Relaxed crystal structures

Sc6SbS5 (C2/m), relaxed in r2SCAN:
{"group": "C2/m", "cell": {"a": 6.52, "b": 11.3, "c": 6.55, "beta": 109.48}, "sites": [["Sc", "4i", 0.2629, 0, 0.7354], ["Sc", "8j", 0.2339, 0.3257, 0.7329], ["Sb", "2a", 0, 0, 0], ["S", "2d", 0, 0.5, 0.5], ["S", "4g", 0, 0.3323, 0], ["S", "4h", 0, 0.1613, 0.5]]}

Y6SbS4 (Cmcm), relaxed in r2SCAN:
{"group": "Cmcm", "cell": {"a": 3.996, "b": 12.855, "c": 19.992}, "sites": [["Y", "4a", 0, 0, 0], ["Y", "4c", 0, 0.1557, 0.25], ["Y", "8f", 0, 0.2703, 0.5903], ["Y", "8f", 0, 0.4561, 0.1595], ["Sb", "4c", 0, 0.8338, 0.25], ["S", "8f", 0, 0.0909, 0.1221], ["S", "8f", 0, 0.3601, 0.0374]]}

Y6SbS4 (C2/m), relaxed in r2SCAN:
{"group": "C2/m", "cell": {"a": 6.792, "b": 12.163, "c": 6.827, "beta": 109.24}, "sites": [["Y", "4i", 0.2676, 0, 0.7343], ["Y", "8j", 0.2463, 0.319, 0.7422], ["Sb", "2a", 0, 0, 0], ["S", "4g", 0, 0.3338, 0], ["S", "4h", 0, 0.1593, 0.5]]}

NaSc4S5 (Immm), relaxed in r2SCAN:
{"group": "Immm", "cell": {"a": 3.713, "b": 5.248, "c": 18.741}, "sites": [["Na", "2a", 0, 0, 0], ["Sc", "4i", 0, 0, 0.2051], ["Sc", "4i", 0, 0, 0.3993], ["S", "2d", 0.5, 0, 0.5], ["S", "4j", 0.5, 0, 0.1077], ["S", "4j", 0.5, 0, 0.3017]]}

NaSc4S5 (R-3m), relaxed in r2SCAN:
{"group": "R-3m", "cell": {"a": 3.706, "c": 46.84}, "sites": [["Na", "3a", 0, 0, 0], ["Sc", "6c", 0, 0, 0.4035], ["Sc", "6c", 0, 0, 0.1988], ["S", "6c", 0, 0, 0.2936], ["S", "6c", 0, 0, 0.1027], ["S", "3b", 0, 0, 0.5]]}

Sc6Sb5Te (C2/m), relaxed in r2SCAN:
{"group": "C2/m", "cell": {"a": 7.199, "b": 12.486, "c": 7.2, "beta": 109.44}, "sites": [["Sc", "4i", 0.2447, 0, 0.7523], ["Sc", "8j", 0.2456, 0.1697, 0.2462], ["Sb", "2a", 0, 0, 0], ["Sb", "4g", 0, 0.3355, 0], ["Sb", "4h", 0, 0.1671, 0.5], ["Te", "2d", 0, 0.5, 0.5]]}

Sc3AsS (Pnma), relaxed in r2SCAN:
{"group": "Pnma", "cell": {"a": 7.128, "b": 3.784, "c": 14.22}, "sites": [["Sc", "4c", -0.0023, 0.25, 0.0992], ["Sc", "4c", 0.1406, 0.25, 0.5639], ["Sc", "4c", 0.3399, 0.25, 0.7766], ["As", "4c", 0.3796, 0.25, 0.2047], ["S", "4c", 0.2526, 0.25, 0.9526]]}

Sc3AsS (Pnma), relaxed in r2SCAN:
{"group": "Pnma", "cell": {"a": 10.14, "b": 3.735, "c": 10.089}, "sites": [["Sc", "4c", 0.0459, 0.25, 0.1327], ["Sc", "4c", 0.3787, 0.25, 0.0658], ["Sc", "4c", 0.2221, 0.25, 0.7972], ["As", "4c", 0.3081, 0.25, 0.4999], ["S", "4c", 0.4835, 0.25, 0.8217]]}

ScZr3Sb2 (I4mm), relaxed in r2SCAN:
{"group": "I4mm", "cell": {"a": 4.142, "c": 15.957}, "sites": [["Sc", "2a", 0, 0, 0], ["Zr", "2a", 0, 0, 0.3524], ["Zr", "4b", 0, 0.5, 0.1776], ["Sb", "2a", 0, 0, 0.5373], ["Sb", "2a", 0, 0, 0.8166]]}

ScZr3Sb2 (P4/nmm), relaxed in r2SCAN:
{"group": "P4/nmm", "origin": 2, "cell": {"a": 4.15, "c": 15.918}, "sites": [["Sc", "2c", 0.25, 0.25, 0.0762], ["Zr", "2c", 0.25, 0.25, 0.4269], ["Zr", "4f", 0.75, 0.25, 0.2505], ["Sb", "2c", 0.25, 0.25, 0.8917], ["Sb", "2c", 0.25, 0.25, 0.6114]]}
